Relaxed structures: R-3m RbTbS2(10-11) on Fd-3m Si(100)

4 cells of RbTbS2(10-11) on 8 of Si(100), with [01-1-1] along [011]; the film is strained by −2.1% and −3.7% in the plane and +1.7% along its normal. The learned potential PET-MAD placed the film on the substrate, for up to three pairs of terminations. DFT then relaxed up to 6 Å on each side of the interface, with the rest of the substrate held and the rest of the film rigid, and the same atoms of each slab alone.

The interface (16 H, 24 Rb, 48 S, 136 Si and 24 Tb atoms), relaxed in r2SCAN+rVV10:
248
Lattice="-7.6806 0 0 -3.8403 -15.3612 0 0 0 60.48" pbc="T T F"
H -9.598 -13.702 7.555
H -5.758 -13.702 7.555
H -9.598 -9.861 7.555
H -5.758 -9.861 7.555
H -5.758 -6.021 7.555
H -1.918 -6.021 7.555
H -5.758 -2.181 7.555
H -1.918 -2.181 7.555
H -9.606 -11.671 8.705
H -5.766 -11.671 8.705
H -9.606 -7.83 8.705
H -5.766 -7.83 8.705
H -5.766 -3.99 8.705
H -1.926 -3.99 8.705
H -5.766 -0.15 8.705
H -1.926 -0.15 8.705
Si -9.601 -13.138 8.929
Si -5.761 -13.138 8.929
Si -9.601 -9.298 8.929
Si -5.761 -9.298 8.929
Si -5.761 -5.457 8.929
Si -1.92 -5.457 8.929
Si -5.761 -1.617 8.929
Si -1.92 -1.617 8.929
Si -7.682 -13.466 10.22
Si -3.842 -13.466 10.22
Si -7.682 -9.625 10.22
Si -3.842 -9.625 10.22
Si -7.682 -5.785 10.22
Si -3.842 -5.785 10.22
Si -7.682 -1.945 10.22
Si -3.842 -1.945 10.22
Si -7.68 -11.543 11.576
Si -3.84 -11.543 11.576
Si -7.68 -7.703 11.576
Si -3.84 -7.703 11.576
Si -7.68 -3.863 11.576
Si -3.84 -3.863 11.576
Si -7.68 -0.022 11.576
Si -3.84 -0.022 11.576
Si -9.601 -15.359 12.932
Si -5.761 -15.359 12.932
Si -9.601 -11.519 12.932
Si -5.761 -11.519 12.932
Si -5.761 -7.679 12.932
Si -1.921 -7.679 12.932
Si -5.761 -3.838 12.932
Si -1.921 -3.838 12.932
Si -9.601 -13.441 14.287
Si -5.76 -13.441 14.287
Si -9.601 -9.601 14.287
Si -5.76 -9.601 14.287
Si -5.76 -5.76 14.287
Si -1.92 -5.76 14.287
Si -5.76 -1.92 14.287
Si -1.92 -1.92 14.287
Si -7.681 -13.441 15.645
Si -3.84 -13.441 15.645
Si -7.681 -9.601 15.645
Si -3.84 -9.601 15.645
Si -7.681 -5.76 15.645
Si -3.84 -5.76 15.645
Si -7.681 -1.92 15.645
Si -3.84 -1.92 15.645
Si -7.681 -11.521 17.002
Si -3.84 -11.521 17.002
Si -7.681 -7.681 17.002
Si -3.84 -7.681 17.002
Si -7.681 -3.84 17.002
Si -3.84 -3.84 17.002
Si -3.84 0 17.002
Si 0 0 17.002
Si -9.601 -11.521 18.36
Si -5.76 -11.521 18.36
Si -5.76 -7.681 18.36
Si -1.92 -7.681 18.36
Si -5.76 -3.84 18.36
Si -1.92 -3.84 18.36
Si -5.76 0 18.36
Si -1.92 0 18.36
Si -9.601 -13.441 19.718
Si -5.76 -13.441 19.718
Si -9.601 -9.601 19.718
Si -5.76 -9.601 19.718
Si -5.76 -5.76 19.718
Si -1.92 -5.76 19.718
Si -5.76 -1.92 19.718
Si -1.92 -1.92 19.718
Si -7.681 -13.441 21.076
Si -3.84 -13.441 21.076
Si -7.681 -9.601 21.076
Si -3.84 -9.601 21.076
Si -7.681 -5.76 21.076
Si -3.84 -5.76 21.076
Si -7.681 -1.92 21.076
Si -3.84 -1.92 21.076
Si -7.681 -11.521 22.433
Si -3.84 -11.521 22.433
Si -7.681 -7.681 22.433
Si -3.84 -7.681 22.433
Si -7.681 -3.84 22.433
Si -3.84 -3.84 22.433
Si -3.84 0 22.433
Si 0 0 22.433
Si -9.601 -11.521 23.791
Si -5.76 -11.521 23.791
Si -5.76 -7.681 23.791
Si -1.92 -7.681 23.791
Si -5.76 -3.84 23.791
Si -1.92 -3.84 23.791
Si -5.76 0 23.791
Si -1.92 0 23.791
Si -9.601 -13.441 25.149
Si -5.76 -13.441 25.149
Si -9.601 -9.601 25.149
Si -5.76 -9.601 25.149
Si -5.76 -5.76 25.149
Si -1.92 -5.76 25.149
Si -5.76 -1.92 25.149
Si -1.92 -1.92 25.149
Si -7.686 -5.771 26.438
Si -7.672 -1.871 26.45
Si -7.7 -13.532 26.53
Si -3.814 -13.358 26.499
Si -7.675 -9.684 26.505
Si -3.839 -9.54 26.519
Si -3.863 -5.744 26.581
Si -3.847 -1.925 26.589
Si -7.685 -7.703 27.738
Si -7.751 -3.822 27.709
Si -11.419 -15.303 27.773
Si -7.597 -11.64 27.885
Si -3.795 -11.426 27.885
Si -3.884 -7.67 27.968
Si -3.997 -3.835 27.999
Si -3.84 -0.026 28.029
Si -1.922 -3.811 29.144
Si -5.58 -15.205 29.164
Si -9.521 -11.519 29.233
Si -9.532 -7.656 29.198
Si -5.9 -7.722 29.234
Si -5.679 -11.616 29.283
Si -6.067 -3.841 29.289
Si -5.844 -0.101 29.381
Si -1.324 -1.835 30.282
Si -8.703 -9.531 30.368
Si -8.875 -5.705 30.355
Si -10.008 -13.428 30.539
Si -6.362 -9.678 30.494
Si -6.501 -5.858 30.548
Si -4.953 -13.476 30.694
Si -6.62 -1.972 30.754
Rb -3.734 -10.697 31.903
Rb -4.416 -3.997 32.033
S -2.638 -1.521 32.066
S -8.516 -13.093 32.249
S -1.834 -5.378 32.442
S -9.051 -9.002 32.523
Tb -5.97 -14.491 33.32
Tb -7.09 -10.744 33.291
Tb -7.433 -6.831 33.298
Tb -8.341 -2.907 33.315
S -5.004 -12.196 34.297
S -5.712 -8.579 34.284
S -7.73 -0.528 34.329
S -6.498 -4.535 34.42
Rb -4.857 -1.84 34.798
Rb -3.81 -6.018 34.984
Rb -9.835 -13.443 35.088
Rb -2.996 -9.681 35.199
S -2.069 -3.296 35.707
S -8.741 -7.131 35.804
S -6.998 -14.804 35.876
S -7.951 -10.977 35.907
Tb -6.789 -8.671 36.838
Tb -7.741 -4.818 36.846
Tb -1.053 -0.984 36.835
Tb -5.883 -12.51 36.865
S -3.786 -14.028 37.799
S -4.746 -10.187 37.799
S -5.706 -6.347 37.799
S -6.666 -2.507 37.799
Rb -8.694 -15.314 38.603
Rb -9.654 -11.474 38.603
Rb -2.933 -7.634 38.603
Rb -3.894 -3.793 38.603
S -6.88 -12.761 39.405
S -7.84 -8.921 39.405
S -8.8 -5.081 39.405
S -2.08 -1.24 39.405
Tb -4.842 -14.29 40.368
Tb -5.801 -10.45 40.368
Tb -6.762 -6.609 40.368
Tb -7.722 -2.769 40.368
S -3.765 -11.974 41.333
S -4.725 -8.133 41.333
S -5.685 -4.293 41.333
S -6.645 -0.453 41.333
Rb -8.673 -13.26 42.137
Rb -9.633 -9.42 42.137
Rb -2.913 -5.58 42.137
Rb -3.873 -1.74 42.137
S -5.899 -14.548 42.939
S -6.859 -10.708 42.939
S -7.819 -6.867 42.939
S -1.099 -3.027 42.939
Tb -4.821 -12.236 43.902
Tb -5.781 -8.396 43.902
Tb -6.741 -4.556 43.902
Tb -7.701 -0.715 43.902
S -10.464 -13.76 44.867
S -3.744 -9.92 44.867
S -4.704 -6.08 44.867
S -5.664 -2.24 44.867
Rb -7.692 -15.047 45.671
Rb -8.652 -11.207 45.671
Rb -1.932 -7.366 45.671
Rb -2.892 -3.526 45.671
S -5.878 -12.494 46.473
S -6.838 -8.654 46.473
S -7.798 -4.814 46.473
S -1.078 -0.973 46.473
Tb -3.83 -14.028 47.423
Tb -4.81 -10.188 47.432
Tb -5.75 -6.348 47.423
Tb -6.73 -2.507 47.432
S -10.353 -11.679 48.286
S -3.636 -7.863 48.297
S -4.592 -3.998 48.286
S -5.556 -0.182 48.297
Rb -7.55 -13.017 49.299
Rb -1.789 -5.337 49.299
Rb -8.543 -9.107 49.356
Rb -2.783 -1.426 49.356
S -4.753 -14.29 50.008
S -6.673 -6.609 50.008
S -5.772 -10.441 50.066
S -7.692 -2.761 50.066
Tb -3.571 -11.945 50.761
Tb -4.492 -8.07 50.804
Tb -5.491 -4.264 50.761
Tb -6.412 -0.39 50.804
S -9.438 -13.495 51.906
S -3.678 -5.815 51.906
S -2.784 -9.725 51.973
S -4.704 -2.044 51.973
Rb -7.748 -11.039 52.964
Rb -1.988 -3.358 52.964

The strained slab of R-3m RbTbS2(10-11) alone (24 Rb, 48 S and 24 Tb atoms), relaxed in r2SCAN+rVV10:
96
Lattice="-7.6806 0 0 -3.8403 -15.3612 0 0 0 35.84" pbc="T T F"
Rb -2.92 -11.641 7.083
Rb -4.84 -3.959 7.08
S -7.878 -12.951 8.066
S -8.908 -9.175 8.137
S -2.119 -5.271 8.066
S -3.147 -1.494 8.137
Tb -6.164 -14.601 9.254
Tb -7.091 -10.728 9.288
Tb -8.084 -6.92 9.253
Tb -1.331 -3.047 9.288
S -4.88 -12.229 9.99
S -5.901 -8.38 10.048
S -6.8 -4.548 9.989
S -7.821 -0.7 10.048
Rb -9.8 -13.575 10.699
Rb -4.04 -5.892 10.699
Rb -3.111 -9.658 10.762
Rb -5.03 -1.979 10.762
S -7.034 -14.813 11.752
S -7.998 -10.999 11.759
S -8.954 -7.132 11.751
S -2.237 -3.318 11.759
Tb -5.852 -12.486 12.632
Tb -6.829 -8.646 12.636
Tb -7.772 -4.805 12.632
Tb -1.068 -0.966 12.636
S -3.822 -14.017 13.588
S -4.782 -10.176 13.588
S -5.742 -6.336 13.588
S -6.702 -2.496 13.588
Rb -8.73 -15.303 14.392
Rb -9.69 -11.463 14.392
Rb -2.97 -7.622 14.392
Rb -3.93 -3.782 14.392
S -6.916 -12.75 15.194
S -7.877 -8.91 15.194
S -8.837 -5.07 15.194
S -2.116 -1.229 15.194
Tb -4.878 -14.279 16.157
Tb -5.838 -10.438 16.157
Tb -6.798 -6.598 16.157
Tb -7.758 -2.758 16.157
S -3.801 -11.963 17.122
S -4.761 -8.122 17.122
S -5.721 -4.282 17.122
S -6.681 -0.442 17.122
Rb -8.709 -13.249 17.926
Rb -9.669 -9.409 17.926
Rb -2.949 -5.569 17.926
Rb -3.909 -1.728 17.926
S -5.935 -14.537 18.728
S -6.896 -10.697 18.728
S -7.856 -6.856 18.728
S -1.135 -3.016 18.728
Tb -4.857 -12.225 19.691
Tb -5.817 -8.385 19.691
Tb -6.777 -4.544 19.691
Tb -7.737 -0.704 19.691
S -10.5 -13.749 20.655
S -3.78 -9.909 20.655
S -4.74 -6.069 20.655
S -5.7 -2.228 20.655
Rb -7.728 -15.036 21.46
Rb -8.688 -11.196 21.46
Rb -1.968 -7.355 21.46
Rb -2.928 -3.515 21.46
S -5.914 -12.483 22.261
S -6.875 -8.643 22.261
S -7.835 -4.802 22.261
S -1.114 -0.962 22.261
Tb -3.866 -14.017 23.212
Tb -4.846 -10.177 23.221
Tb -5.787 -6.336 23.212
Tb -6.766 -2.496 23.221
S -10.389 -11.668 24.075
S -3.672 -7.852 24.085
S -4.628 -3.987 24.075
S -5.593 -0.171 24.085
Rb -7.586 -13.006 25.087
Rb -8.579 -9.096 25.144
Rb -1.825 -5.325 25.087
Rb -2.819 -1.415 25.144
S -4.789 -14.279 25.797
S -6.709 -6.598 25.797
S -5.808 -10.43 25.854
S -7.728 -2.75 25.854
Tb -3.607 -11.934 26.549
Tb -5.527 -4.253 26.549
Tb -4.528 -8.059 26.593
Tb -6.448 -0.379 26.593
S -9.474 -13.484 27.695
S -3.714 -5.804 27.695
S -2.82 -9.714 27.761
S -4.741 -2.033 27.761
Rb -7.785 -11.028 28.752
Rb -2.024 -3.347 28.752
